Relaxed structures from a DFT study of gaseous IrCp(PMe3); name: (cyclopentadienyl)(trimethylphosphine)iridium

They can include metastable forms and fragments. An ion may have rearranged or come apart. Learned potentials proposed many of the starting structures.

The neutral form of IrCp(PMe3) (8 C, 14 H, 1 Ir and 1 P atoms, triplet), relaxed in ωB97X-D3(BJ):
24
pbc="F F F"
Ir 1.056 -0.543 -0.101
C 2.202 -1.001 1.785
C 1.422 0.17 2.032
C 1.863 1.194 1.134
C 2.915 0.655 0.332
C 3.127 -0.706 0.73
H 2.122 -1.946 2.322
H 0.646 0.271 2.79
H 1.482 2.214 1.085
H 3.474 1.194 -0.433
H 3.89 -1.378 0.339
C -1.343 0.44 -2.407
P -1.051 -0.173 -0.713
C -1.905 1.084 0.294
C -2.214 -1.577 -0.627
H -2.414 0.62 -2.594
H -0.782 1.374 -2.553
H -0.966 -0.3 -3.128
H -2.943 1.238 -0.04
H -1.902 0.762 1.345
H -1.354 2.033 0.223
H -2.227 -1.97 0.399
H -3.233 -1.278 -0.92
H -1.863 -2.377 -1.295

The cation of IrCp(PMe3) (8 C, 14 H, 1 Ir and 1 P atoms, charge +1, doublet), relaxed in ωB97X-D3(BJ):
24
pbc="F F F"
Ir 1.14 -0.449 -0.229
C 2.226 -1.193 1.59
C 1.225 -0.205 1.861
C 1.637 1.041 1.207
C 2.867 0.785 0.533
C 3.184 -0.599 0.716
H 2.222 -2.225 1.938
H 0.371 -0.325 2.528
H 1.136 2.004 1.291
H 3.435 1.501 -0.061
H 4.042 -1.111 0.279
C -1.359 0.325 -2.471
P -1.061 -0.071 -0.728
C -1.778 1.309 0.195
C -2.148 -1.477 -0.382
H -2.434 0.484 -2.649
H -0.809 1.236 -2.746
H -1.014 -0.502 -3.109
H -2.842 1.426 -0.061
H -1.691 1.124 1.275
H -1.244 2.237 -0.053
H -2.089 -1.735 0.685
H -3.189 -1.233 -0.641
H -1.826 -2.35 -0.969

The anion of IrCp(PMe3) (8 C, 14 H, 1 Ir and 1 P atoms, charge -1, doublet), relaxed in ωB97X-D3(BJ):
24
pbc="F F F"
Ir 0.018 0.074 -1.035
C 0.049 -0.555 -3.244
C 1.29 -0.985 -2.665
C 0.969 -1.904 -1.619
C -0.463 -2.073 -1.592
C -1.031 -1.266 -2.627
H -0.051 0.155 -4.067
H 2.288 -0.673 -2.972
H 1.684 -2.433 -0.988
H -1.011 -2.752 -0.937
H -2.085 -1.2 -2.895
C 1.297 0.352 2.162
P -0.083 0.752 0.986
C -0.201 2.566 1.322
C -1.474 0.19 2.082
H 2.226 0.787 1.764
H 1.12 0.721 3.189
H 1.421 -0.742 2.184
H -0.249 2.787 2.403
H -1.1 2.959 0.825
H 0.677 3.063 0.883
H -2.422 0.516 1.628
H -1.401 0.574 3.116
H -1.472 -0.911 2.099
